Relaxed structures from a DFT study of an O vacancy near the interface of Si4O5N2 on Si(001)

They can include metastable forms and reference structures, such as a clean host or a free molecule. Learned potentials proposed many of the starting structures, and made any amorphous part.

A periodic cell (H6N22O53Si154, charge +2), relaxed in r2SCAN:
235
Lattice="11.5491 0 0 0 11.5491 0 -0.5436 -0.5228 28.8671" pbc="T T T"
O 10.895 7.262 0.157
O 0.443 11.318 0.335
O 3.354 11.317 0.363
Si 10.343 11.355 0.471
Si 2.196 3.551 0.62
Si 9.283 3.829 0.557
O 5.142 6.024 0.587
Si 4.575 7.54 0.641
Si 5.006 11.266 0.608
Si 5.198 3.268 0.771
Si 9.456 7.41 0.994
Si 2.275 7.58 1.017
Si 1.892 11.338 1.136
Si 9.569 1.756 1.782
O 5.568 8.072 1.825
Si 5.474 5.221 2.014
Si 1.796 5.514 2.028
Si 9.564 9.542 1.967
Si 5.513 1.473 2.137
Si 1.849 1.832 2.237
Si 9.377 5.489 2.24
Si 5.566 9.654 2.293
Si 1.841 9.399 2.405
Si 7.607 1.709 3.257
Si 11.356 1.843 3.392
Si 11.406 5.537 3.423
Si 7.388 5.586 3.414
Si 7.638 9.64 3.401
Si 3.657 5.534 3.495
Si 11.35 9.447 3.515
Si 3.715 1.718 3.619
Si 3.713 9.553 3.746
Si 7.506 3.638 4.738
Si 7.508 7.594 4.708
Si 7.596 -0.074 4.825
Si 11.371 7.481 4.814
Si 11.371 11.437 4.79
Si 3.708 3.674 4.923
Si 11.382 3.686 4.86
Si 3.717 7.488 4.876
Si 3.66 11.436 5.056
Si 9.417 7.525 6.132
Si 9.484 -0.108 6.199
Si 1.752 3.669 6.233
Si 5.655 3.659 6.218
Si 9.423 3.692 6.163
Si 1.75 7.524 6.182
Si 5.653 7.546 6.187
Si 5.673 11.424 6.227
Si 1.678 11.43 6.252
Si 9.432 5.622 7.538
Si 1.727 9.465 7.536
Si 9.455 9.471 7.508
Si 1.735 1.773 7.617
Si 5.633 1.763 7.603
Si 9.463 1.79 7.576
Si 1.754 5.617 7.575
Si 5.653 5.616 7.553
Si 5.626 9.475 7.553
Si 3.687 1.749 8.928
Si 7.546 1.757 8.947
Si 3.705 5.63 8.915
Si 7.544 5.629 8.944
Si 11.363 5.632 8.922
Si 3.662 9.493 8.875
Si 7.547 9.487 8.908
Si 11.366 9.484 8.898
Si 11.372 1.776 8.958
Si -0.163 -0.164 10.307
Si 3.668 -0.169 10.289
Si 7.533 -0.161 10.317
Si -0.164 3.697 10.288
Si 3.687 3.678 10.261
Si 7.528 3.684 10.272
Si -0.162 7.584 10.266
Si 3.668 7.591 10.254
Si 7.538 7.579 10.274
Si 9.446 3.647 11.612
Si 1.775 3.664 11.639
Si 5.605 3.689 11.629
Si 9.471 7.612 11.624
Si 5.593 7.661 11.612
Si 1.767 -0.169 11.691
Si 5.576 -0.159 11.666
Si 9.466 -0.154 11.676
Si 1.754 7.566 11.656
Si 9.489 5.618 12.833
Si 5.535 5.696 12.848
Si 5.569 1.766 13.016
Si 9.452 1.762 13.046
Si 1.761 5.596 12.959
Si 1.752 1.759 13.058
Si 1.81 9.466 13.083
Si 5.621 9.526 13.11
Si 9.456 9.499 13.07
Si 7.524 5.78 14.045
Si -0.21 5.446 14.254
Si 3.694 5.681 14.319
Si -0.181 1.714 14.447
Si 7.492 1.729 14.385
Si 3.677 1.819 14.443
Si -0.151 9.428 14.408
Si 3.718 9.469 14.533
Si 7.564 9.632 14.518
Si 7.329 3.864 15.283
Si -0.12 7.37 15.531
Si 7.535 7.556 15.587
Si -0.18 -0.228 15.816
Si 3.735 -0.092 15.822
Si -0.254 3.623 15.833
Si 3.614 3.813 15.752
Si 3.738 7.486 15.877
Si 7.625 -0.007 16.061
Si 9.068 3.864 16.761
Si 5.63 4.457 16.807
Si 9.49 7.087 16.793
Si 1.686 6.893 16.941
Si 1.748 0.189 17.038
H 1.725 1.688 17.027
Si 5.786 6.814 16.956
Si 1.708 4.383 17.085
Si 5.579 -0.027 17.325
N 9.288 5.431 17.42
Si 9.687 -0.033 17.501
O 8.304 2.761 17.776
O 1.365 7.862 18.23
O 5.365 10.123 18.211
O 6.055 3.968 18.346
N 5.646 1.361 18.43
N 9.764 7.638 18.424
O 6.294 6.991 18.504
O 9.469 10.233 18.465
O 10.242 1.118 18.556
Si 6.904 2.606 18.616
O 1.978 3.723 18.566
Si 9.688 6.012 18.968
Si 1.843 -0.037 19.378
Si 9.384 8.942 19.44
O 11.119 5.451 19.478
N 3.56 -0.089 19.612
O 3.416 8.678 19.553
Si 4.427 9.952 19.558
Si 1.808 8.389 19.692
Si 4.535 1.337 19.801
Si 7.127 7.073 19.901
N 1.043 1.501 19.963
N 7.797 8.673 20.032
Si 10.868 1.326 20.066
O 7.407 2.321 20.114
Si 1.915 3.057 20.054
N 8.469 5.931 20.138
N 1.187 10.004 20.056
N 3.479 2.539 20.586
O 1.355 7.119 20.68
O 7.563 -0.295 20.827
Si 0.431 5.73 20.836
O 10.377 9.032 20.77
O 5.408 9.717 20.818
O 10.619 -0.001 20.948
O 10.137 2.506 20.907
H 6.114 6.849 20.932
O 1.309 4.317 20.99
Si 7.011 9.754 21.087
Si 7.044 1.192 21.248
Si -0.09 10.192 21.2
N 5.363 1.162 21.345
Si 9.003 5.669 21.751
N 10.734 5.952 22.044
H 2.882 0.536 22.091
Si 3.877 1.612 22.085
O 8.643 4.174 22.244
Si 9.248 2.681 22.279
O 7.98 1.674 22.471
O 8.048 6.694 22.569
O 7.297 9.275 22.623
O 0.575 10.336 22.685
Si 7.184 7.82 23.331
O 5.588 7.456 23.384
O 10.162 2.434 23.575
O 3.973 2.016 23.662
H 1.296 4.953 23.679
Si 10.927 6.292 23.735
O 10.684 7.873 24.107
Si 1.064 10.882 24.163
H 7.043 4.394 24.301
N 0.841 5.595 24.316
O 2.607 -0.165 24.38
O 3.148 8.108 24.394
O 9.645 5.584 24.463
O 0.212 0.644 24.551
Si 4.641 7.531 24.698
Si 3.637 0.987 24.917
Si 10.538 1.621 24.911
N 7.806 7.74 24.934
N 7.084 4.95 25.145
N 0.79 9.543 25.202
Si 8.36 6.079 25.313
O 5 0.258 25.416
O 4.563 6.035 25.371
Si 10.735 8.902 25.407
O 9.365 0.67 25.499
Si 2.114 8.53 25.607
N 5.339 8.631 25.826
O 10.92 2.739 26.006
Si 1.33 5.58 25.97
N 7.368 10.478 26.01
O 3.052 1.899 26.13
Si 5.704 5.14 26.137
Si 7.023 8.79 26.056
Si 9.077 10.762 26.166
O 1.78 7.101 26.31
O 2.443 4.451 26.362
Si 6.038 -0.101 26.628
O 10.793 7.953 26.738
O 2.919 9.418 26.692
N 5.085 3.653 26.758
N 8.832 6.128 26.946
Si 3.388 3.268 26.966
N -0.027 5.258 26.989
Si 4.426 9.133 27.169
O 6.572 1.292 27.277
Si -0.423 3.617 27.333
O 6.253 6.003 27.412
Si 10.421 6.515 27.409
O 7.399 8.34 27.581
O 9.326 10.866 27.793
Si 6.09 2.736 27.875
N 5.139 10.553 27.868
Si 7.587 6.753 27.951
O 0.711 2.839 28.182
O 4.356 7.926 28.233
O 9.891 3.61 28.349
O 7.415 3.454 28.478
H 1.173 7.323 28.551
N 3.185 2.978 28.703

A periodic cell (H6N22O53Si154, charge +1, net moment 1 μB), relaxed in r2SCAN:
235
Lattice="11.5491 0 0 0 11.5491 0 -0.5436 -0.5228 28.8671" pbc="T T T"
O 10.924 7.342 0.177
O 0.299 11.418 0.245
O 3.227 11.354 0.26
Si 10.229 -0.006 0.608
Si 9.34 3.858 0.615
O 5.186 5.994 0.613
Si 2.256 3.599 0.669
Si 4.593 7.494 0.69
Si 4.848 11.242 0.664
Si 5.258 3.244 0.849
Si 9.468 7.505 1.037
Si 2.286 7.592 0.991
Si 1.765 11.389 1.078
Si 9.552 1.859 1.929
O 5.559 8.072 1.857
Si 1.798 5.539 2.021
Si 9.506 9.641 1.979
Si 5.495 5.202 2.068
Si 5.474 1.422 2.154
Si 1.812 1.857 2.206
Si 9.36 5.557 2.236
Si 1.774 9.447 2.327
Si 5.491 9.664 2.306
Si 7.555 1.739 3.303
Si 7.386 5.62 3.447
Si 11.4 5.583 3.424
Si 7.579 9.673 3.408
Si 11.372 1.894 3.461
Si 3.65 5.566 3.507
Si 11.316 9.48 3.51
Si 3.667 1.746 3.618
Si 3.63 9.577 3.726
Si 7.477 7.628 4.727
Si 7.569 -0.055 4.846
Si 11.361 -0.086 4.8
Si 7.469 3.666 4.765
Si 11.331 7.52 4.816
Si 3.671 3.698 4.921
Si 11.372 3.744 4.885
Si 3.668 7.526 4.876
Si 3.622 -0.088 5.041
Si 5.632 -0.113 6.227
Si 9.47 -0.1 6.207
Si 5.612 3.692 6.231
Si 9.399 3.712 6.177
Si 1.711 7.55 6.195
Si 9.389 7.546 6.151
Si 5.61 7.575 6.191
Si 1.661 -0.102 6.266
Si 1.732 3.708 6.26
Si 9.402 5.641 7.549
Si 1.694 9.485 7.543
Si 9.429 9.488 7.521
Si 1.708 1.796 7.621
Si 5.603 1.778 7.597
Si 9.442 1.802 7.579
Si 1.725 5.65 7.592
Si 5.617 5.645 7.559
Si 5.595 9.495 7.558
Si 3.662 1.763 8.929
Si 7.518 1.768 8.944
Si 7.51 5.641 8.95
Si 11.335 5.64 8.936
Si 3.676 5.651 8.93
Si 3.631 9.502 8.881
Si 7.52 9.5 8.914
Si 11.342 9.494 8.912
Si 11.35 1.787 8.968
Si -0.192 -0.154 10.32
Si 3.642 -0.16 10.289
Si 7.506 -0.151 10.323
Si -0.188 3.703 10.304
Si 3.669 3.688 10.266
Si 7.503 3.69 10.277
Si -0.19 7.595 10.28
Si 3.644 7.607 10.269
Si 7.515 7.592 10.283
Si 9.419 3.649 11.621
Si 1.758 3.662 11.641
Si 5.582 3.69 11.633
Si 9.445 7.612 11.63
Si 5.57 7.666 11.614
Si 1.748 -0.167 11.69
Si 5.548 -0.156 11.664
Si 9.437 -0.15 11.686
Si 1.731 7.566 11.66
Si 9.464 5.62 12.844
Si 5.524 5.701 12.85
Si 5.546 1.759 13.018
Si 1.742 5.591 12.963
Si 1.735 1.757 13.062
Si 9.426 1.763 13.059
Si 1.79 9.467 13.082
Si 5.601 9.528 13.112
Si 9.433 9.497 13.075
Si 7.5 5.774 14.049
Si -0.227 5.439 14.247
Si 3.681 5.675 14.31
Si -0.195 1.709 14.439
Si 7.463 1.722 14.383
Si 3.662 1.807 14.443
Si -0.166 9.421 14.397
Si 3.7 9.457 14.529
Si 7.542 9.621 14.515
Si 7.307 3.854 15.287
Si -0.134 7.365 15.524
Si 7.506 7.549 15.598
Si 3.598 3.805 15.741
Si -0.194 -0.238 15.808
Si 3.73 -0.109 15.825
Si -0.278 3.611 15.83
Si 3.718 7.473 15.878
Si 7.612 -0.024 16.055
Si 9.052 3.85 16.737
Si 5.603 4.437 16.802
Si 9.473 7.081 16.755
Si 1.671 6.875 16.93
Si 1.739 0.151 17.031
Si 1.689 4.365 17.05
Si 5.758 6.787 16.953
H 1.721 1.648 17.085
Si 5.581 -0.068 17.314
N 9.268 5.424 17.397
Si 9.671 -0.042 17.466
O 8.295 2.762 17.793
O 1.358 7.834 18.247
O 5.361 10.088 18.232
N 5.66 1.315 18.447
O 6.015 3.937 18.354
N 9.776 7.621 18.407
O 10.225 1.126 18.527
O 1.974 3.681 18.534
O 6.248 6.95 18.528
O 9.486 10.233 18.469
Si 6.892 2.596 18.609
Si 9.705 5.992 18.919
Si 1.838 -0.087 19.365
O 11.14 5.413 19.419
Si 9.383 8.922 19.401
N 3.555 -0.137 19.641
O 3.406 8.64 19.605
Si 4.424 9.909 19.568
Si 1.796 8.348 19.703
Si 4.544 1.283 19.789
Si 7.135 7.042 19.875
Si 10.855 1.318 20.02
N 1.036 1.458 19.961
Si 1.925 2.997 19.999
N 7.794 8.646 19.995
O 7.393 2.336 20.126
N 8.493 5.904 20.113
N 1.177 9.966 20.101
N 3.481 2.487 20.557
O 1.344 7.061 20.691
O 7.551 -0.3 20.76
Si 0.466 5.64 20.765
O 10.343 9.005 20.772
O 5.416 9.678 20.835
O 10.565 -0.012 20.887
O 10.152 2.497 20.913
O 1.348 4.252 20.956
H 6.19 6.808 20.97
Si 7.026 9.744 21.034
Si 7.044 1.177 21.222
Si -0.15 10.19 21.167
N 5.368 1.139 21.363
Si 9.022 5.599 21.697
N 10.768 5.709 21.99
H 2.932 0.478 22.127
Si 3.872 1.602 22.052
Si 9.237 2.656 22.259
O 8.587 4.138 22.25
O 8.002 1.614 22.458
O 8.231 6.709 22.585
O 7.395 9.309 22.579
O 0.416 10.415 22.702
Si 7.376 7.865 23.298
O 5.801 7.423 23.384
O 3.881 2.119 23.613
O 10.157 2.452 23.585
Si 11.031 5.897 23.652
H 1.359 4.439 23.758
O -0.445 7.507 24.001
Si 0.82 10.962 24.177
H 7.085 4.534 24.255
N 0.909 5.17 24.291
O 3.395 8.118 24.266
O 2.249 0.172 24.415
O 9.706 5.492 24.498
Si 4.867 7.518 24.681
O -0.319 0.382 24.787
Si 3.411 1.211 24.896
N 7.995 7.851 24.911
Si 10.348 1.726 25.007
N 7.151 5.035 25.132
N 0.973 9.509 25.083
Si 8.453 6.132 25.317
O 4.655 6.06 25.381
Si 0.032 8.157 25.363
Si 2.388 8.633 25.396
O 4.688 0.357 25.473
O 8.952 1.248 25.7
O 1.489 7.221 25.824
N 5.482 8.639 25.832
Si 1.343 5.489 25.916
O 11.003 2.794 26.015
Si 7.177 8.904 26.03
N 7.191 10.648 26.025
O 2.929 2.197 26.072
Si 5.802 5.169 26.168
O 2.611 4.722 26.527
Si 5.718 -0.154 26.6
Si 8.179 0.299 26.719
O 10.755 7.977 26.698
O 3.044 9.252 26.683
N 5.174 3.671 26.777
N 0.009 5.309 26.969
N 8.877 6.156 26.958
Si 3.449 3.399 27.065
O 6.673 1.187 27.162
Si 4.555 9.015 27.227
Si -0.356 3.647 27.378
O 6.335 6.054 27.424
Si 10.44 6.529 27.463
O 7.53 8.435 27.543
Si 6.138 2.752 27.927
N 5.053 10.52 27.903
O 9.015 -0.192 27.974
Si 7.653 6.839 27.969
O 0.863 2.94 28.13
O 4.46 7.789 28.22
O 7.576 3.323 28.344
O 9.997 3.633 28.421
H 1.28 7.27 28.461
N 3.27 3.005 28.737

A periodic cell (H6N22O53Si154, charge +1, net moment 1 μB), relaxed in r2SCAN:
235
Lattice="11.5491 0 0 0 11.5491 0 -0.5436 -0.5228 28.8671" pbc="T T T"
O 10.938 7.36 0.135
O 3.232 11.35 0.302
O 0.293 11.419 0.288
Si 9.357 3.853 0.616
O 5.166 6.004 0.585
Si 4.861 11.242 0.644
Si 10.221 11.532 0.614
Si 2.249 3.566 0.652
Si 4.577 7.511 0.655
Si 5.273 3.233 0.823
Si 9.499 7.496 0.992
Si 2.274 7.586 0.989
Si 1.766 11.375 1.098
O 5.555 8.064 1.834
Si 9.556 1.854 1.941
Si 5.515 5.219 2.026
Si 1.811 5.526 2.011
Si 9.516 9.617 1.973
Si 5.481 1.426 2.159
Si 1.821 1.842 2.226
Si 9.385 5.565 2.224
Si 1.776 9.43 2.337
Si 5.498 9.654 2.285
Si 7.561 1.732 3.321
Si 7.403 5.622 3.424
Si 11.416 5.566 3.422
Si 7.583 9.665 3.396
Si 11.376 1.89 3.473
Si 3.667 5.542 3.491
Si 11.319 9.473 3.51
Si 3.677 1.73 3.632
Si 3.643 9.567 3.718
Si 7.485 7.623 4.713
Si 7.573 -0.069 4.845
Si 7.484 3.672 4.757
Si 11.347 7.509 4.805
Si 11.366 11.454 4.8
Si 3.689 3.688 4.922
Si 11.382 3.738 4.892
Si 3.691 7.51 4.854
Si 3.631 11.444 5.044
Si 9.401 7.539 6.137
Si 9.476 -0.104 6.205
Si 5.63 3.685 6.228
Si 9.408 3.711 6.178
Si 1.73 7.536 6.178
Si 5.623 7.566 6.183
Si 5.641 11.428 6.229
Si 1.668 -0.11 6.265
Si 1.747 3.699 6.258
Si 9.408 5.641 7.549
Si 1.708 9.474 7.536
Si 9.442 9.48 7.517
Si 1.719 1.788 7.621
Si 5.616 1.773 7.598
Si 9.448 1.798 7.579
Si 1.74 5.644 7.59
Si 5.632 5.64 7.559
Si 5.606 9.485 7.558
Si 3.673 1.76 8.929
Si 7.527 1.763 8.947
Si 3.689 5.646 8.928
Si 11.346 5.639 8.932
Si 3.641 9.498 8.879
Si 7.531 9.493 8.912
Si 11.356 9.485 8.907
Si 11.359 1.784 8.966
Si 7.521 5.639 8.954
Si -0.179 -0.16 10.315
Si 3.653 -0.164 10.288
Si 7.517 -0.157 10.322
Si -0.182 3.701 10.3
Si 3.678 3.685 10.266
Si 7.512 3.687 10.278
Si -0.18 7.591 10.279
Si 3.654 7.604 10.266
Si 7.523 7.589 10.285
Si 9.428 3.648 11.62
Si 1.765 3.663 11.64
Si 5.59 3.69 11.635
Si 9.455 7.61 11.632
Si 5.578 7.667 11.617
Si 1.758 -0.169 11.691
Si 5.559 -0.158 11.665
Si 9.45 -0.154 11.684
Si 1.741 7.564 11.662
Si 9.472 5.618 12.846
Si 5.531 5.701 12.852
Si 5.556 1.76 13.019
Si 1.749 5.591 12.967
Si 1.741 1.758 13.062
Si 9.437 1.762 13.057
Si 1.798 9.466 13.086
Si 5.609 9.528 13.117
Si 9.442 9.496 13.078
Si 7.508 5.777 14.048
Si -0.221 5.44 14.249
Si 3.688 5.677 14.312
Si -0.189 1.71 14.441
Si 7.473 1.724 14.383
Si 3.668 1.81 14.441
Si -0.159 9.421 14.402
Si 3.708 9.459 14.534
Si 7.55 9.625 14.518
Si 7.318 3.857 15.287
Si -0.131 7.364 15.529
Si 7.517 7.551 15.598
Si 3.604 3.808 15.744
Si -0.189 -0.236 15.811
Si 3.732 -0.104 15.825
Si -0.273 3.613 15.833
Si 3.726 7.474 15.882
Si 7.617 -0.018 16.059
Si 9.058 3.856 16.747
Si 5.612 4.44 16.803
Si 9.478 7.082 16.77
Si 1.675 6.88 16.934
Si 1.742 0.16 17.033
Si 5.771 6.792 16.958
H 1.725 1.658 17.061
Si 1.694 4.369 17.056
Si 5.58 -0.058 17.317
N 9.273 5.427 17.409
Si 9.675 -0.037 17.474
O 8.296 2.76 17.784
O 1.359 7.844 18.238
O 5.358 10.095 18.22
N 5.657 1.325 18.442
O 6.026 3.942 18.351
N 9.772 7.628 18.412
O 10.23 1.132 18.525
O 1.976 3.685 18.533
O 6.27 6.954 18.523
O 9.477 10.235 18.464
Si 6.897 2.595 18.611
Si 9.705 6 18.939
Si 1.837 -0.074 19.37
O 11.141 5.426 19.431
Si 9.382 8.931 19.413
N 3.556 -0.123 19.629
O 3.405 8.65 19.583
Si 4.421 9.92 19.562
Si 1.795 8.358 19.701
Si 4.542 1.297 19.793
Si 7.139 7.049 19.888
Si 10.855 1.324 20.027
N 1.036 1.469 19.957
Si 1.923 3.013 20.008
N 7.793 8.656 20.005
O 7.402 2.327 20.12
N 8.496 5.916 20.129
N 1.176 9.976 20.084
N 3.482 2.505 20.555
O 1.347 7.075 20.682
O 7.549 -0.301 20.784
Si 0.457 5.66 20.789
O 10.352 9.014 20.77
O 5.409 9.69 20.826
O 10.565 -0.012 20.878
O 10.149 2.501 20.913
O 1.341 4.266 20.955
H 6.169 6.82 20.961
Si 7.017 9.744 21.052
Si 7.045 1.181 21.232
Si -0.138 10.198 21.174
N 5.367 1.156 21.36
Si 9.027 5.621 21.726
N 10.768 5.754 22.012
H 2.925 0.504 22.112
Si 3.872 1.621 22.059
O 8.591 4.149 22.247
Si 9.239 2.67 22.267
O 7.999 1.63 22.463
O 8.165 6.702 22.584
O 7.35 9.292 22.593
O 0.452 10.433 22.683
Si 7.296 7.844 23.31
O 5.715 7.432 23.395
O 3.891 2.121 23.623
O 10.15 2.465 23.59
Si 11.048 6.011 23.686
H 1.309 4.499 23.793
O 11.075 7.604 23.977
Si 0.872 10.935 24.183
H 7.077 4.5 24.268
N 0.912 5.269 24.313
O 3.281 8.114 24.314
O 2.315 0.121 24.383
O 9.701 5.535 24.479
O -0.233 0.433 24.745
Si 4.754 7.532 24.687
Si 3.452 1.157 24.884
N 7.93 7.819 24.918
Si 10.381 1.717 24.995
N 7.147 5 25.145
N 0.883 9.507 25.103
Si 10.926 8.677 25.19
Si 8.44 6.114 25.312
O 4.768 0.331 25.405
O 4.642 6.053 25.393
Si 2.201 8.511 25.485
O 8.992 1.191 25.686
N 5.425 8.653 25.827
O 10.992 2.786 26.023
Si 1.38 5.53 25.954
Si 7.122 8.877 26.037
N 7.198 10.62 26.039
O 2.989 2.065 26.128
O 1.771 7.084 26.109
Si 5.785 5.164 26.163
O 2.573 4.576 26.498
Si 5.733 -0.168 26.582
O 10.849 7.937 26.638
O 2.963 9.339 26.637
Si 8.205 0.261 26.703
N 5.176 3.647 26.782
N 8.89 6.158 26.946
N 0.028 5.276 27.002
Si 3.447 3.334 27.054
O 6.69 1.18 27.16
Si 4.447 9.058 27.176
Si -0.344 3.64 27.377
O 6.332 6.033 27.432
Si 10.483 6.543 27.402
O 7.499 8.418 27.549
Si 6.162 2.738 27.898
Si 7.659 6.822 27.948
N 5.017 10.544 27.884
O 9.011 -0.2 27.994
O 0.838 2.869 28.148
O 4.403 7.845 28.209
O 7.573 3.323 28.379
O 10.011 3.601 28.437
H 1.252 7.281 28.479
N 3.269 2.973 28.75

A periodic cell (H6N22O53Si154, charge +1, net moment 1 μB), relaxed in r2SCAN:
235
Lattice="11.5491 0 0 0 11.5491 0 -0.5436 -0.5228 28.8671" pbc="T T T"
O 10.894 7.263 0.157
O 0.444 11.319 0.321
O 3.353 11.314 0.348
Si 10.345 11.354 0.475
Si 2.196 3.554 0.626
Si 9.285 3.827 0.562
O 5.141 6.025 0.582
Si 4.571 7.54 0.643
Si 5.002 11.261 0.613
Si 5.199 3.271 0.78
Si 9.456 7.412 1.001
Si 2.272 7.581 1.02
Si 1.892 11.338 1.131
Si 9.571 1.754 1.777
O 5.565 8.07 1.824
Si 5.474 5.224 2.013
Si 1.796 5.514 2.023
Si 9.569 9.544 1.964
Si 5.51 1.469 2.131
Si 1.852 1.828 2.228
Si 9.377 5.488 2.238
Si 5.565 9.655 2.287
Si 1.842 9.407 2.4
Si 7.606 1.709 3.253
Si 11.359 1.843 3.39
Si 11.407 5.54 3.424
Si 7.386 5.59 3.413
Si 7.638 9.639 3.396
Si 3.657 5.54 3.495
Si 11.353 9.444 3.516
Si 3.714 1.719 3.619
Si 3.716 9.555 3.743
Si 7.506 3.638 4.733
Si 7.508 7.595 4.706
Si 7.595 -0.074 4.819
Si 11.37 7.482 4.813
Si 11.371 11.438 4.783
Si 3.709 3.676 4.918
Si 11.384 3.684 4.855
Si 3.716 7.494 4.873
Si 3.658 11.44 5.05
Si 9.418 7.524 6.133
Si 9.485 -0.109 6.194
Si 1.753 3.671 6.231
Si 5.655 3.661 6.215
Si 9.423 3.692 6.16
Si 1.75 7.525 6.182
Si 5.653 7.546 6.186
Si 1.678 11.43 6.248
Si 5.671 11.423 6.223
Si 9.431 5.622 7.538
Si 1.723 9.467 7.532
Si 9.454 9.472 7.507
Si 1.735 1.774 7.613
Si 5.634 1.762 7.599
Si 9.463 1.789 7.573
Si 1.755 5.618 7.574
Si 5.656 5.617 7.553
Si 5.626 9.476 7.551
Si 3.688 1.75 8.925
Si 7.546 1.757 8.946
Si 3.707 5.629 8.914
Si 7.544 5.628 8.947
Si 11.364 5.63 8.923
Si 3.659 9.493 8.872
Si 7.547 9.487 8.908
Si 11.366 9.483 8.899
Si 11.373 1.777 8.957
Si -0.164 -0.163 10.309
Si 3.668 -0.17 10.287
Si 7.533 -0.161 10.319
Si -0.164 3.696 10.291
Si 3.69 3.677 10.262
Si 7.529 3.683 10.275
Si -0.163 7.585 10.269
Si 3.668 7.593 10.253
Si 7.539 7.58 10.277
Si 9.446 3.647 11.616
Si 1.777 3.662 11.639
Si 5.605 3.688 11.63
Si 9.471 7.611 11.627
Si 5.591 7.661 11.611
Si 1.769 -0.169 11.69
Si 5.574 -0.158 11.665
Si 9.465 -0.154 11.68
Si 1.755 7.564 11.656
Si 9.488 5.618 12.839
Si 5.54 5.698 12.85
Si 5.569 1.764 13.019
Si 1.761 5.593 12.963
Si 1.752 1.759 13.061
Si 9.451 1.763 13.053
Si 1.809 9.465 13.083
Si 5.622 9.526 13.112
Si 9.456 9.499 13.075
Si 7.523 5.781 14.045
Si -0.209 5.445 14.255
Si 3.697 5.679 14.317
Si -0.18 1.714 14.447
Si 7.489 1.731 14.386
Si 3.678 1.819 14.442
Si -0.149 9.427 14.407
Si 3.718 9.467 14.532
Si 7.563 9.632 14.519
Si 7.333 3.866 15.288
Si -0.122 7.369 15.534
Si 7.536 7.555 15.591
Si -0.182 -0.229 15.818
Si 3.736 -0.093 15.822
Si -0.257 3.621 15.84
Si 3.615 3.814 15.756
Si 3.738 7.483 15.877
Si 7.625 -0.006 16.064
Si 9.07 3.865 16.76
Si 5.63 4.456 16.806
Si 9.489 7.088 16.791
Si 1.687 6.89 16.937
Si 1.748 0.188 17.034
H 1.731 1.688 17.034
Si 5.785 6.811 16.953
Si 1.706 4.382 17.081
Si 5.58 -0.028 17.321
N 9.287 5.432 17.424
Si 9.684 -0.034 17.496
O 8.306 2.762 17.782
O 1.368 7.857 18.232
O 5.365 10.124 18.216
N 5.646 1.36 18.433
O 6.052 3.967 18.35
N 9.765 7.639 18.427
O 6.289 6.991 18.507
O 9.469 10.236 18.47
O 10.241 1.115 18.557
Si 6.904 2.607 18.615
O 1.977 3.728 18.568
Si 9.688 6.012 18.966
Si 1.842 -0.038 19.372
Si 9.384 8.942 19.439
O 11.118 5.45 19.483
N 3.558 -0.089 19.616
O 3.416 8.679 19.56
Si 4.426 9.953 19.559
Si 1.808 8.388 19.691
Si 4.534 1.337 19.799
Si 7.127 7.073 19.898
N 1.042 1.501 19.964
N 7.796 8.673 20.033
Si 10.867 1.325 20.063
O 7.404 2.322 20.117
Si 1.914 3.058 20.052
N 8.47 5.932 20.139
N 1.185 10.003 20.056
N 3.478 2.539 20.587
O 1.355 7.12 20.684
O 7.562 -0.295 20.831
Si 0.431 5.73 20.838
O 10.375 9.034 20.774
O 5.408 9.718 20.821
O 10.137 2.505 20.908
H 6.118 6.849 20.934
O 10.62 0.001 20.951
O 1.31 4.317 20.994
Si 7.011 9.753 21.087
Si 7.043 1.193 21.248
Si -0.09 10.193 21.199
N 5.362 1.162 21.346
Si 9.003 5.67 21.75
N 10.734 5.952 22.047
H 2.879 0.536 22.091
Si 3.875 1.611 22.083
O 8.644 4.174 22.244
Si 9.247 2.681 22.278
O 7.979 1.675 22.472
O 8.049 6.693 22.571
O 7.297 9.274 22.623
O 0.576 10.337 22.684
Si 7.184 7.819 23.331
O 5.588 7.455 23.383
O 10.161 2.433 23.576
O 3.97 2.017 23.66
H 1.292 4.95 23.68
Si 10.926 6.292 23.737
O 10.684 7.873 24.107
Si 1.064 10.882 24.163
H 7.046 4.394 24.302
N 0.84 5.594 24.316
O 2.606 -0.162 24.381
O 3.148 8.106 24.391
O 0.211 0.643 24.55
O 9.644 5.584 24.464
Si 4.642 7.53 24.699
Si 3.636 0.99 24.919
Si 10.537 1.622 24.914
N 7.806 7.741 24.934
N 7.084 4.951 25.145
N 0.791 9.542 25.2
Si 8.36 6.08 25.316
O 5 0.259 25.413
O 4.564 6.033 25.37
Si 10.735 8.902 25.409
O 9.364 0.67 25.498
Si 2.115 8.529 25.605
N 5.339 8.631 25.825
O 10.92 2.74 26.006
Si 1.33 5.578 25.972
N 7.365 10.479 26.007
O 3.052 1.903 26.128
Si 5.704 5.138 26.14
Si 7.022 8.791 26.057
Si 9.074 10.763 26.171
O 1.78 7.1 26.306
O 2.444 4.451 26.358
Si 6.034 -0.101 26.632
O 10.794 7.951 26.737
O 2.921 9.419 26.686
N 5.086 3.652 26.758
N 8.833 6.131 26.947
Si 3.389 3.269 26.974
N -0.028 5.257 26.988
Si 4.426 9.133 27.172
O 6.568 1.293 27.276
Si -0.421 3.616 27.338
O 6.256 6.006 27.409
Si 10.422 6.514 27.412
O 7.4 8.341 27.579
O 9.323 10.865 27.793
Si 6.09 2.736 27.883
N 5.139 10.552 27.866
Si 7.589 6.755 27.956
O 0.717 2.84 28.179
O 4.353 7.92 28.228
O 9.892 3.611 28.349
O 7.42 3.452 28.472
H 1.175 7.32 28.552
N 3.187 2.981 28.703
